Relaxed point defects in K2Li2SnTe4 (Ibam)

Each is one defect in a periodic cell, named by the atoms that it adds and removes. Nearby atoms may have rearranged, and its site needn't be the most stable one. Unless it was free, the lattice is the bulk crystal's, which may come from another functional.

Li in place of one Sn atom (K12Li13Sn5Te24, charge -3), relaxed in r2SCAN+rVV10:
54
Lattice="0 12.6791 0 -9.3914 6.3396 -7.4977 -9.3914 6.3396 7.4977" pbc="T T T"
Te -7.936 8.079 -5.52
Te -10.844 17.274 -5.524
Te -11.17 11.069 -5.416
Te -7.63 14.292 -5.405
Li -6.248 9.288 -3.885
Li -12.535 16.077 -3.886
Li -9.396 9.58 -3.758
Sn -12.664 12.679 -3.751
Sn -6.13 12.683 -3.749
Li -9.399 15.777 -3.745
Li -9.399 19.02 -3.749
Li -12.534 9.287 -3.611
Li -6.252 16.08 -3.621
Te -4.544 7.99 -2.088
Te -7.629 11.069 -2.094
Te -11.172 14.29 -2.086
Te -14.227 17.374 -2.085
Te -10.844 8.083 -1.979
Te -14.162 11.131 -2.032
Te -4.634 14.228 -2.022
Te -7.941 17.281 -1.982
K -7.828 7.691 -0.281
K -10.952 17.67 -0.272
K -10.941 11.149 -0.161
K -7.845 14.21 -0.15
K -4.868 4.823 -0.103
K -13.911 20.536 -0.094
K -4.52 11.165 0.092
K -14.256 14.196 0.099
K -1.555 7.868 0.154
K -17.234 17.492 0.151
K -1.563 1.35 0.275
K -17.216 24.006 0.278
Te -4.775 7.885 2.033
Te -10.762 7.97 1.987
Te -7.709 11.064 2.027
Te -11.054 14.295 2.03
Te -8.029 17.392 1.982
Te -14.021 17.477 2.027
Te -13.93 11.027 2.083
Te -4.836 14.329 2.087
Sn -9.394 6.34 3.745
Li -12.448 9.257 3.726
Li -9.388 9.705 3.742
Sn -12.481 12.679 3.748
Li -6.336 16.101 3.709
Li -6.337 9.26 3.79
Sn -6.289 12.682 3.75
Li -9.388 15.654 3.755
Li -12.447 16.102 3.775
Te -8.028 7.963 5.511
Te -11.054 11.065 5.466
Te -7.71 14.299 5.473
Te -10.76 17.396 5.506

Li in place of one Sn atom (K12Li13Sn5Te24, charge -2, atomic moments summing to 0.6 μB), relaxed in r2SCAN+rVV10:
54
Lattice="0 12.6791 0 -9.3914 6.3396 -7.4977 -9.3914 6.3396 7.4977" pbc="T T T"
Te -7.95 7.995 -5.479
Te -10.84 17.298 -5.536
Te -11.12 11.046 -5.421
Te -7.66 14.306 -5.415
Li -6.254 9.251 -3.826
Sn -12.592 12.68 -3.752
Sn -6.185 12.681 -3.751
Li -9.391 15.788 -3.761
Li -12.53 16.111 -3.833
Li -9.498 19.019 -3.756
Li -12.528 9.249 -3.668
Li -9.388 9.571 -3.738
Li -6.257 16.113 -3.678
Te -4.534 7.973 -2.064
Te -7.658 11.056 -2.084
Te -11.124 14.314 -2.079
Te -14.235 17.386 -2.062
Te -10.838 8.058 -1.966
Te -14.076 11.109 -2.047
Te -4.716 14.263 -2.036
Te -7.954 17.365 -2.02
K -7.813 7.739 -0.189
K -10.969 17.647 -0.192
K -4.845 4.843 -0.084
K -10.915 11.153 -0.116
K -7.867 14.2 -0.107
K -13.931 20.518 -0.073
K -1.528 7.868 0.114
K -4.539 11.181 0.071
K -14.237 14.179 0.084
K -17.255 17.5 0.106
K -1.578 1.373 0.194
K -17.205 23.961 0.19
Te -4.691 7.908 2.045
Te -10.792 7.959 2.012
Te -7.707 11.053 2.028
Te -11.05 14.302 2.035
Te -14.1 17.444 2.035
Te -7.995 17.411 2.009
Te -13.923 11.045 2.06
Te -4.844 14.316 2.062
Li -12.467 9.268 3.737
Li -9.384 9.702 3.741
Sn -12.476 12.678 3.75
Sn -6.29 12.682 3.75
Li -6.313 16.094 3.719
Sn -9.405 19.02 3.747
Li -6.313 9.267 3.779
Li -9.385 15.659 3.755
Li -12.467 16.091 3.761
Te -7.993 7.947 5.485
Te -11.05 11.055 5.465
Te -7.71 14.308 5.47
Te -10.791 17.405 5.484

Sn in place of one Te atom (K12Li12Sn7Te23, charge -2), relaxed in r2SCAN+rVV10:
54
Lattice="0 12.6791 0 -9.3914 6.3396 -7.4977 -9.3914 6.3396 7.4977" pbc="T T T"
Sn -8.052 8.499 -5.644
Te -10.374 10.181 -5.63
Te -10.879 17.251 -5.553
Te -7.825 14.275 -5.411
Sn -9.366 6.429 -4.084
Sn -12.205 12.604 -3.946
Li -12.438 9.149 -3.807
Sn -6.273 12.722 -3.759
Li -12.565 15.951 -3.773
Li -6.325 16.125 -3.84
Li -6.188 9.484 -3.735
Li -9.449 15.709 -3.664
Li -9.478 9.867 -3.177
Te -13.871 11.008 -2.163
Te -7.921 17.566 -2.237
Te -10.808 7.802 -2.07
Te -4.605 8.053 -2.073
Te -4.868 14.408 -2.118
Te -14.138 17.436 -2.064
Te -7.559 11.137 -1.853
Te -11.091 14.407 -1.937
Te -17.407 14.324 -1.02
K -1.938 13.839 -0.174
K -17.186 17.802 -0.211
K -14.015 14.11 -0.136
K -7.95 14.243 -0.078
K -13.948 20.606 -0.079
K -17.143 23.659 -0.123
K -4.9 4.934 0.046
K -7.799 7.77 0.012
K -1.61 7.893 -0.013
K -10.953 17.582 -0.034
K -10.952 11.188 0.056
K -4.708 10.986 0.282
Te -7.96 17.24 1.793
Te -10.835 8.061 1.998
Te -14.062 11.187 1.994
Te -11.112 14.25 2.041
Te -4.852 14.195 1.969
Te -14.191 17.517 2.003
Te -4.79 7.929 2.165
Te -7.876 10.894 2.355
Li -12.577 9.349 3.64
Li -9.37 15.694 3.602
Li -6.229 16.117 3.624
Sn -8.968 6.519 3.67
Sn -6.274 12.641 3.748
Li -12.462 16.145 3.699
Sn -12.568 12.7 3.777
Li -6.374 9.098 4.08
Li -9.553 9.561 4.063
Te -10.68 17.479 5.236
Te -7.72 14.357 5.355
Te -11.263 11.091 5.613

Sn in place of one Te atom (K12Li12Sn7Te23, charge -1, atomic moments summing to 0.6 μB), relaxed in r2SCAN+rVV10:
54
Lattice="0 12.6791 0 -9.3914 6.3396 -7.4977 -9.3914 6.3396 7.4977" pbc="T T T"
Sn -8.169 8.537 -5.694
Te -10.487 10.187 -5.696
Te -10.861 17.326 -5.509
Te -7.834 14.289 -5.417
Sn -9.412 6.503 -3.998
Li -12.498 9.121 -3.812
Li -6.225 9.48 -3.759
Sn -12.145 12.556 -3.819
Sn -6.286 12.726 -3.77
Li -12.496 15.962 -3.756
Li -6.332 16.14 -3.823
Li -9.429 15.736 -3.667
Li -9.585 9.978 -3.182
Te -7.937 17.603 -2.21
Te -4.625 8.056 -2.11
Te -13.896 11.011 -2.149
Te -4.887 14.408 -2.119
Te -14.102 17.408 -2.054
Te -10.852 7.894 -2.011
Te -7.588 11.136 -1.884
Te -11.045 14.4 -1.916
K -1.979 13.812 -0.212
K -17.188 17.815 -0.225
K -1.577 7.911 -0.053
K -14.045 14.114 -0.134
K -17.15 23.655 -0.104
K -4.896 4.927 -0.017
K -7.775 7.798 0
K -7.926 14.235 -0.041
K -10.95 17.608 -0.027
K -13.988 20.594 -0.047
K -10.93 11.18 0.108
K -4.668 10.977 0.214
Te -7.935 17.335 1.846
Te -14.052 11.175 1.997
Te -4.859 14.176 1.952
Te -11.108 14.252 2.016
Te -14.215 17.513 1.988
Te -4.584 7.846 2.148
Te -10.781 8.019 2.08
Te -7.781 10.814 2.342
Li -9.367 15.672 3.587
Li -6.222 16.095 3.605
Li -12.568 9.352 3.666
Sn -6.232 12.605 3.746
Li -12.494 16.127 3.664
Sn -9.078 6.44 3.764
Sn -12.561 12.708 3.762
Li -6.26 9.067 4.049
Li -9.5 9.598 4.087
Te -7.699 14.337 5.32
Te -10.729 17.386 5.288
Te -11.242 11.113 5.59
Te -8.081 7.971 6.309

Sn in place of one Te atom (K12Li12Sn7Te23, charge -3, atomic moments summing to 0.6 μB), relaxed in r2SCAN+rVV10:
54
Lattice="0 12.6791 0 -9.3914 6.3396 -7.4977 -9.3914 6.3396 7.4977" pbc="T T T"
Sn -8.041 8.492 -5.606
Te -10.364 10.182 -5.593
Te -7.802 14.426 -5.574
Te -10.971 17.311 -5.555
Sn -9.415 6.432 -4.078
Sn -12.222 12.608 -3.972
Li -12.457 9.136 -3.813
Sn -6.34 12.696 -3.785
Li -9.449 15.714 -3.757
Li -12.59 15.964 -3.77
Li -6.322 16.108 -3.847
Li -6.166 9.53 -3.704
Li -9.515 9.854 -3.111
Te -7.954 17.56 -2.258
Te -13.866 11.018 -2.168
Te -10.878 7.767 -2.066
Te -4.56 8.041 -2.088
Te -4.885 14.456 -2.085
Te -14.158 17.443 -2.058
Te -11.078 14.41 -1.987
Te -7.606 10.972 -1.714
Te -17.395 14.333 -0.985
K -1.959 13.871 -0.198
K -17.162 17.834 -0.164
K -13.984 14.155 -0.09
K -7.928 14.205 -0.142
K -17.165 23.677 -0.121
K -4.906 4.915 -0.018
K -7.819 7.777 -0.011
K -1.571 7.938 0.007
K -10.978 17.563 -0.012
K -13.98 20.58 -0.009
K -10.915 11.163 0.052
K -4.736 10.999 0.252
Te -7.952 17.237 1.772
Te -14.139 17.415 1.922
Te -10.829 8.066 2.031
Te -14.023 11.198 2.016
Te -11.026 14.214 2.036
Te -4.879 14.194 1.955
Te -4.808 7.94 2.156
Te -7.897 10.874 2.403
Li -9.345 15.696 3.6
Li -12.444 16.134 3.644
Li -6.226 16.118 3.614
Sn -8.944 6.513 3.667
Li -12.578 9.347 3.695
Sn -6.281 12.637 3.743
Sn -12.503 12.698 3.778
Li -6.376 9.101 4.1
Li -9.542 9.542 4.113
Te -10.677 17.48 5.218
Te -7.699 14.368 5.347
Te -11.198 11.119 5.636

Sn in place of one K atom (K11Li12Sn7Te24, charge +1), relaxed in r2SCAN+rVV10:
54
Lattice="0 12.6791 0 -9.3914 6.3396 -7.4977 -9.3914 6.3396 7.4977" pbc="T T T"
Te -7.675 14.165 -5.557
Te -7.99 7.953 -5.504
Te -11.1 11.042 -5.472
Te -10.889 17.384 -5.425
Li -6.32 9.217 -3.78
Li -9.393 9.722 -3.79
Sn -12.534 12.64 -3.757
Li -9.433 15.578 -3.808
Li -6.192 16.053 -3.811
Sn -9.362 18.993 -3.777
Li -12.477 9.27 -3.691
Sn -6.293 12.635 -3.682
Li -12.525 16.017 -3.695
Te -4.588 7.966 -2.09
Te -11.073 14.263 -2.056
Te -4.81 14.276 -2.078
Te -7.918 17.305 -2.126
Te -10.749 7.927 -2.023
Te -7.706 10.997 -2.021
Te -13.959 11.051 -2.004
Te -14.318 17.455 -1.917
K -1.621 1.496 -0.006
K -4.766 4.883 -0.006
K -7.714 7.69 0.004
K -1.563 7.743 0.005
K -10.867 11.226 -0.007
K -4.598 11.193 0.001
K -14.151 14.079 0.001
K -7.888 14.133 -0.001
K -10.929 17.505 -0.006
Sn -16.736 18.009 0.002
K -13.804 20.639 0.004
K -17.209 23.924 0.001
Te -14.318 17.438 1.919
Te -10.76 7.925 2.027
Te -13.936 11.046 1.995
Te -7.696 11.014 2.019
Te -4.593 7.97 2.083
Te -11.058 14.274 2.064
Te -4.797 14.282 2.087
Te -7.926 17.293 2.113
Li -12.476 9.267 3.712
Sn -6.29 12.651 3.688
Li -12.514 16.023 3.707
Li -6.32 9.229 3.775
Li -9.386 9.722 3.776
Sn -12.522 12.644 3.752
Li -9.422 15.574 3.831
Li -6.194 16.056 3.796
Sn -9.361 18.986 3.766
Te -10.879 17.384 5.432
Te -7.99 7.95 5.489
Te -11.077 11.055 5.467
Te -7.662 14.167 5.583

Sn in place of one Li atom (K12Li11Sn7Te24, charge +3), relaxed in r2SCAN+rVV10:
54
Lattice="0 12.6791 0 -9.3914 6.3396 -7.4977 -9.3914 6.3396 7.4977" pbc="T T T"
Te -10.694 17.361 -5.621
Te -11.021 11.185 -5.484
Te -7.747 14.318 -5.52
Te -7.913 7.983 -5.283
Li -12.656 9.295 -3.877
Sn -6.253 12.736 -3.902
Li -12.399 16.047 -3.875
Sn -9.397 9.797 -3.767
Li -9.392 15.544 -3.746
Li -6.379 16.052 -3.652
Sn -9.392 18.791 -3.744
Li -6.129 9.283 -3.595
Sn -12.546 12.742 -3.581
Te -10.851 7.999 -2.204
Te -14.006 17.478 -2.196
Te -13.852 10.943 -1.996
Te -7.792 11.164 -2.018
Te -4.96 14.18 -1.99
Te -11.05 14.335 -1.971
Te -4.559 8.012 -1.876
Te -8.078 17.348 -1.883
K -17.177 17.582 -0.323
K -17.08 23.808 -0.254
K -1.382 7.864 -0.19
K -1.625 1.453 -0.149
K -4.879 4.841 -0.093
K -14.122 14.129 -0.041
K -7.754 7.787 0.145
K -4.505 11.197 0.083
K -14.06 20.466 0.052
K -8 14.209 0.187
K -11.101 17.465 0.249
K -10.982 11.252 0.308
Te -4.81 14.358 1.887
Te -4.43 7.827 1.981
Te -7.625 11.049 1.982
Te -14.336 17.277 2.01
Te -10.897 7.982 2.053
Te -11.161 14.293 2.124
Te -7.961 17.425 2.059
Te -14.157 11.14 2.173
Sn -6.163 12.711 3.647
Sn -9.393 6.383 3.744
Li -6.154 9.267 3.678
Li -9.386 9.778 3.734
Li -6.236 16.103 3.701
Li -12.631 9.264 3.803
Sn -12.609 12.705 3.847
Li -9.389 15.631 3.753
Li -12.55 16.096 3.791
Te -7.888 7.988 5.431
Te -7.613 14.29 5.375
Te -10.832 17.434 5.429
Te -11.143 11.036 5.499

One interstitial Li atom (K32Li33Sn16Te64, charge +1), relaxed in r2SCAN+rVV10:
145
Lattice="-12.5219 12.6791 0 -12.5219 -12.6791 0 -12.5219 0 14.9954" pbc="T T T"
K -17.157 -1.453 0
K -14.149 1.451 0.002
K -11.018 4.881 0.004
K -7.767 7.798 0.006
Te -14.233 -7.935 2.027
Te -10.83 -4.719 2.037
Te -13.953 -1.621 2.043
Te -7.729 -1.636 2.004
Te -23.571 1.637 2.002
Te -17.351 1.614 2.045
Te -20.472 4.715 2.042
Te -17.076 7.929 2.027
Te -17.102 -4.694 2.053
Te -20.24 -1.628 2.055
Te -11.065 1.623 2.052
Te -4.794 1.59 2.136
Te -14.205 4.692 2.052
Te -7.94 4.71 2.064
Te -10.843 7.964 2.066
Te -13.983 11.085 2.13
Li -12.513 -9.258 3.684
Sn -9.392 -6.341 3.738
Li -12.516 -3.387 3.738
Li -9.402 -2.957 3.736
Sn -24.887 -0.002 3.747
Sn -12.51 -0.001 3.748
Li -15.653 2.914 3.749
Li -21.903 2.958 3.74
Li -18.786 3.384 3.739
Li -18.79 9.257 3.685
Li -15.65 -9.588 3.759
Li -18.789 -9.256 3.815
Sn -21.912 -6.341 3.761
Sn -15.653 -6.303 3.751
Li -18.788 -3.386 3.763
Li -21.902 -2.959 3.759
Li -15.654 -2.915 3.75
Li -28.171 -0.003 3.752
Sn -18.796 -0.001 3.75
Sn -6.411 -0.001 3.751
Li -9.403 2.956 3.758
Li -12.517 3.383 3.758
Sn -15.651 6.301 3.751
Li -12.512 9.257 3.818
Li -15.652 9.585 3.752
Te -14.204 -4.691 5.448
Te -11.063 -1.625 5.443
Te -26.5 1.587 5.369
Te -20.24 1.627 5.445
Te -23.366 4.713 5.436
Te -17.1 4.693 5.448
Te -20.463 7.969 5.432
Te -17.32 11.089 5.373
Te -17.074 -7.93 5.478
Te -20.475 -4.716 5.461
Te -23.568 -1.635 5.496
Te -17.353 -1.616 5.457
Te -13.954 1.617 5.453
Te -7.733 1.637 5.493
Te -10.833 4.716 5.457
Te -14.226 7.93 5.474
K -20.284 -7.769 7.535
K -14.019 -7.763 7.523
K -23.54 -4.911 7.538
K -17.279 -4.858 7.522
K -20.388 -1.45 7.519
K -14.148 -1.453 7.496
K -7.922 -1.474 7.541
K -10.917 1.449 7.521
K -23.384 1.47 7.545
K -17.156 1.453 7.499
K -20.288 4.881 7.492
K -14.027 4.857 7.519
K -23.539 7.798 7.495
K -17.289 7.763 7.524
K -26.66 -1.493 7.587
K -29.689 1.49 7.588
Te -20.236 -11.055 9.549
Te -29.879 -1.635 9.524
Te -26.472 1.631 9.524
Te -23.352 4.716 9.543
Te -20.473 7.958 9.544
Te -23.353 -7.972 9.552
Te -17.099 -7.959 9.553
Te -26.729 -4.72 9.551
Te -20.47 -4.711 9.553
Te -14.208 -4.711 9.554
Te -23.59 -1.627 9.55
Te -17.33 -1.617 9.568
Te -11.088 -1.632 9.554
Te -20.215 1.631 9.552
Te -13.975 1.615 9.568
Te -17.092 4.706 9.553
Li -21.913 -9.729 11.247
Li -25.046 -9.286 11.248
Li -18.784 -9.287 11.247
Sn -21.914 -6.34 11.248
Li -25.046 -3.39 11.247
Li -18.782 -3.391 11.249
Li -21.913 -2.952 11.247
Li -28.182 -2.947 11.235
Sn -31.307 -0.005 11.236
Sn -25.041 0.004 11.236
Li -28.167 2.946 11.235
Li -21.913 2.949 11.247
Li -25.043 3.401 11.24
Sn -28.172 6.34 11.249
Sn -21.914 6.338 11.247
Sn -15.656 6.339 11.248
Li -18.787 9.28 11.241
Li -21.913 9.728 11.246
Li -15.644 -2.947 11.259
Sn -18.785 0.004 11.258
Sn -12.52 -0.004 11.258
Li -15.659 2.946 11.26
Li -18.786 3.401 11.254
Li -25.042 9.28 11.254
Te -23.591 -11.053 12.943
Te -26.731 -7.959 12.948
Te -20.475 -7.97 12.944
Te -29.619 -4.708 12.941
Te -23.356 -4.708 12.942
Te -17.097 -4.718 12.946
Te -32.74 -1.629 12.941
Te -26.497 -1.614 12.927
Te -20.238 -1.624 12.944
Te -29.852 1.616 12.925
Te -23.612 1.634 12.94
Te -26.735 4.709 12.944
Te -23.353 7.962 12.95
Te -13.95 -1.632 12.971
Te -17.356 1.633 12.97
Te -20.476 4.718 12.953
K -17.166 -1.491 14.906
K -14.138 1.49 14.909
K -29.809 -7.763 14.971
K -23.544 -7.768 14.958
K -26.549 -4.86 14.978
K -20.284 -4.912 14.96
K -35.906 -1.473 14.95
K -23.439 -1.45 14.973
K -32.91 1.449 14.974
K -20.442 1.471 14.953
K -29.8 4.858 14.974
K -26.538 7.763 14.974

One Li vacancy (K32Li31Sn16Te64, charge -1), relaxed in r2SCAN+rVV10:
143
Lattice="-12.5219 12.6791 0 -12.5219 -12.6791 0 -12.5219 0 14.9954" pbc="T T T"
K -17.232 -7.785 0.04
K -14.021 -4.93 0.049
K -7.778 -4.889 0.03
K -23.432 -1.458 0.021
K -17.153 -1.457 0.01
K -10.888 -1.466 0.014
K -4.6 -1.439 0.027
K -20.434 1.462 0.03
K -14.154 1.458 0.004
K -7.865 1.461 0.031
K -1.608 1.473 0.039
K -17.296 4.888 0.015
K -11.023 4.889 0.004
K -14.026 7.825 0.022
K -7.753 7.797 0.008
K -11.045 -7.83 0.16
Te -23.587 1.553 1.936
Te -17.109 -4.681 2.045
Te -20.215 -1.631 2.044
Te -7.685 -1.609 2.049
Te -11.079 1.633 2.05
Te -14.216 4.714 2.049
Te -14.162 -7.996 2.099
Te -10.815 -4.699 2.077
Te -13.965 -1.61 2.05
Te -17.348 1.629 2.052
Te -4.756 1.65 2.101
Te -7.944 4.717 2.054
Te -20.461 4.757 2.069
Te -17.088 7.973 2.052
Te -10.839 7.962 2.057
Te -13.97 11.089 2.089
Sn -21.91 -6.336 3.749
Sn -15.633 -6.349 3.69
Li -18.787 -3.382 3.747
Li -12.522 -3.388 3.749
Li -21.919 -2.926 3.743
Li -15.668 -2.934 3.743
Sn -18.806 0.014 3.747
Sn -12.523 0.01 3.749
Sn -25.043 0.109 3.749
Li -22.056 2.96 3.676
Li -15.665 2.953 3.749
Li -9.38 2.95 3.749
Li -18.813 3.403 3.747
Li -12.52 3.402 3.748
Sn -15.652 6.345 3.748
Li -15.512 -9.72 3.825
Li -18.75 -9.278 3.75
Li -9.379 -2.934 3.752
Sn -6.238 0.012 3.75
Sn -21.934 6.33 3.808
Li -18.777 9.295 3.751
Li -12.52 9.338 3.75
Li -15.647 9.753 3.754
Te -17.105 -7.918 5.43
Te -20.476 -4.704 5.444
Te -14.231 -4.696 5.42
Te -23.593 -1.587 5.411
Te -17.36 -1.605 5.448
Te -11.08 -1.607 5.448
Te -13.965 1.638 5.445
Te -7.695 1.63 5.444
Te -20.287 1.654 5.396
Te -23.404 4.686 5.403
Te -17.099 4.723 5.445
Te -10.826 4.715 5.449
Te -14.203 7.965 5.44
Te -20.458 8.001 5.452
Te -17.351 11.049 5.456
Te -26.501 1.554 5.562
K -14.002 -7.829 7.337
K -20.27 -7.791 7.481
K -23.538 -4.855 7.478
K -17.268 -4.889 7.471
K -26.655 -1.459 7.474
K -14.157 -1.466 7.481
K -7.892 -1.458 7.484
K -20.443 -1.438 7.469
K -29.652 1.461 7.47
K -23.435 1.472 7.463
K -17.178 1.463 7.471
K -10.889 1.458 7.495
K -20.335 4.896 7.455
K -14.021 4.889 7.491
K -23.546 7.749 7.451
K -17.291 7.796 7.492
Te -20.21 -11.05 9.535
Te -23.347 -7.957 9.529
Te -17.077 -7.976 9.539
Te -26.733 -4.711 9.538
Te -14.205 -4.725 9.535
Te -17.349 -1.627 9.543
Te -11.085 -1.637 9.535
Te -20.217 1.623 9.541
Te -13.97 1.621 9.53
Te -17.094 4.706 9.536
Te -20.477 -4.722 9.554
Te -29.862 -1.624 9.552
Te -23.603 -1.62 9.559
Te -26.485 1.63 9.583
Te -23.361 4.715 9.565
Te -20.48 7.956 9.553
Li -21.909 -9.729 11.229
Li -25.042 -9.281 11.228
Li -18.784 -9.274 11.247
Li -18.784 -3.396 11.247
Li -15.649 -2.951 11.237
Li -28.17 -2.948 11.248
Sn -31.305 0.004 11.246
Sn -18.783 0 11.247
Sn -12.522 0 11.229
Li -21.913 2.942 11.247
Li -15.651 2.942 11.246
Li -18.784 3.396 11.246
Sn -28.167 6.335 11.238
Sn -15.651 6.335 11.233
Li -25.047 9.281 11.244
Li -18.784 9.284 11.247
Li -21.916 9.732 11.244
Sn -21.922 -6.344 11.255
Li -25.043 -3.398 11.25
Li -21.916 -2.95 11.256
Sn -25.043 0.001 11.265
Li -28.177 2.951 11.265
Li -25.048 3.399 11.265
Sn -21.916 6.335 11.259
Te -23.602 -11.047 12.909
Te -26.728 -7.962 12.93
Te -29.608 -4.721 12.938
Te -17.09 -4.72 12.938
Te -32.748 -1.621 12.943
Te -13.964 -1.619 12.936
Te -20.49 -7.973 12.956
Te -23.36 -4.722 12.958
Te -26.481 -1.635 12.958
Te -20.217 -1.626 12.952
Te -29.878 1.632 12.956
Te -23.596 1.625 12.962
Te -17.348 1.626 12.951
Te -26.741 4.725 12.966
Te -20.473 4.709 12.957
Te -23.354 7.97 12.954

One K vacancy (K31Li32Sn16Te64, charge -1), relaxed in r2SCAN+rVV10:
143
Lattice="-12.5219 12.6791 0 -12.5219 -12.6791 0 -12.5219 0 14.9954" pbc="T T T"
K -13.814 -5.064 -0.001
K -7.903 -5.036 0.005
K -17.147 -1.468 0
K -10.885 -1.485 0.001
K -4.627 -1.455 -0.001
K -23.426 -1.427 -0.001
K -7.878 1.448 0
K -14.148 1.452 0
K -1.577 1.535 0.002
K -20.486 1.568 -0.001
K -17.298 4.883 -0.001
K -14.027 7.809 0.001
K -7.745 7.802 0.002
Te -17.083 -4.696 2.046
Te -20.228 -1.624 2.048
Te -11.072 1.638 2.049
Te -14.207 4.707 2.049
Te -17.106 7.966 2.048
Te -10.832 7.971 2.05
Te -14.222 -7.963 2.072
Te -10.826 -4.663 2.095
Te -13.953 -1.637 2.057
Te -7.702 -1.637 2.061
Te -23.613 1.633 2.054
Te -17.34 1.632 2.052
Te -4.81 1.641 2.052
Te -20.413 4.694 2.091
Te -7.946 4.711 2.051
Te -13.964 11.048 2.056
Li -12.509 -9.272 3.73
Sn -21.911 -6.337 3.747
Sn -15.673 -6.35 3.75
Sn -9.385 -6.349 3.712
Li -18.781 -3.393 3.748
Sn -25.022 -0.004 3.746
Sn -18.784 0.001 3.745
Sn -12.517 0.005 3.745
Sn -6.256 0.004 3.739
Li -21.905 2.955 3.74
Sn -15.654 6.341 3.74
Li -15.655 9.731 3.748
Li -15.653 -9.718 3.767
Li -18.78 -9.283 3.755
Li -12.518 -3.383 3.792
Li -21.913 -2.941 3.755
Li -15.651 -2.945 3.756
Li -9.39 -2.938 3.782
Li -15.644 2.945 3.755
Li -9.386 2.949 3.758
Li -18.761 3.39 3.79
Li -12.515 3.4 3.754
Li -18.787 9.278 3.764
Li -12.522 9.289 3.752
Te -20.47 -4.712 5.447
Te -26.485 1.616 5.443
Te -13.953 1.636 5.448
Te -7.697 1.627 5.448
Te -23.345 4.719 5.444
Te -14.207 7.962 5.439
Te -17.338 11.06 5.447
Te -17.122 -7.959 5.466
Te -14.233 -4.713 5.459
Te -23.607 -1.646 5.461
Te -17.344 -1.625 5.45
Te -11.076 -1.593 5.471
Te -20.228 1.617 5.451
Te -17.059 4.712 5.468
Te -10.827 4.717 5.451
Te -20.473 7.954 5.452
K -20.28 -7.795 7.526
K -14.001 -7.8 7.468
K -23.537 -4.882 7.531
K -17.293 -4.88 7.51
K -26.673 -1.455 7.483
K -20.415 -1.473 7.507
K -14.152 -1.456 7.507
K -7.894 -1.473 7.485
K -29.665 1.461 7.492
K -23.408 1.473 7.47
K -17.142 1.462 7.508
K -10.885 1.472 7.529
K -20.281 4.883 7.466
K -14 4.88 7.525
K -23.538 7.796 7.468
K -17.292 7.799 7.489
Te -20.227 -11.072 9.539
Te -17.059 -7.971 9.528
Te -26.751 -4.715 9.538
Te -20.466 -4.727 9.545
Te -11.085 -1.651 9.537
Te -29.864 -1.632 9.549
Te -23.595 -1.596 9.53
Te -26.476 1.63 9.545
Te -20.217 1.623 9.544
Te -13.962 1.61 9.549
Te -23.345 4.712 9.544
Te -17.116 4.722 9.528
Te -23.337 -7.964 9.552
Te -14.203 -4.719 9.554
Te -17.337 -1.626 9.553
Te -20.466 7.964 9.55
Li -18.76 -9.296 11.199
Li -25.036 -3.386 11.209
Li -18.785 -3.403 11.239
Li -15.651 -2.952 11.246
Li -28.167 -2.947 11.242
Li -21.907 -2.94 11.214
Sn -31.306 -0.006 11.25
Li -28.164 2.942 11.241
Li -21.904 2.946 11.238
Li -15.649 2.959 11.227
Li -25.036 3.397 11.237
Li -18.778 3.396 11.233
Sn -21.909 6.341 11.248
Sn -15.667 6.327 11.247
Li -25.043 9.286 11.248
Li -21.91 9.735 11.24
Li -21.9 -9.728 11.26
Li -25.028 -9.277 11.256
Sn -21.9 -6.351 11.284
Sn -25.039 0.002 11.25
Sn -18.779 0.001 11.255
Sn -12.5 -0.006 11.251
Sn -28.172 6.338 11.253
Li -18.778 9.282 11.253
Te -23.612 -11.046 12.939
Te -26.736 -7.966 12.92
Te -20.403 -7.987 12.901
Te -23.341 -4.665 12.901
Te -17.1 -4.716 12.947
Te -26.469 -1.637 12.945
Te -20.224 -1.635 12.939
Te -13.967 -1.63 12.941
Te -29.863 1.63 12.939
Te -23.595 1.638 12.942
Te -17.334 1.643 12.937
Te -26.725 4.705 12.945
Te -20.463 4.711 12.942
Te -23.351 7.969 12.947
Te -29.599 -4.698 12.951
Te -32.752 -1.625 12.951
K -29.773 -7.777 14.993
K -23.539 4.883 14.994
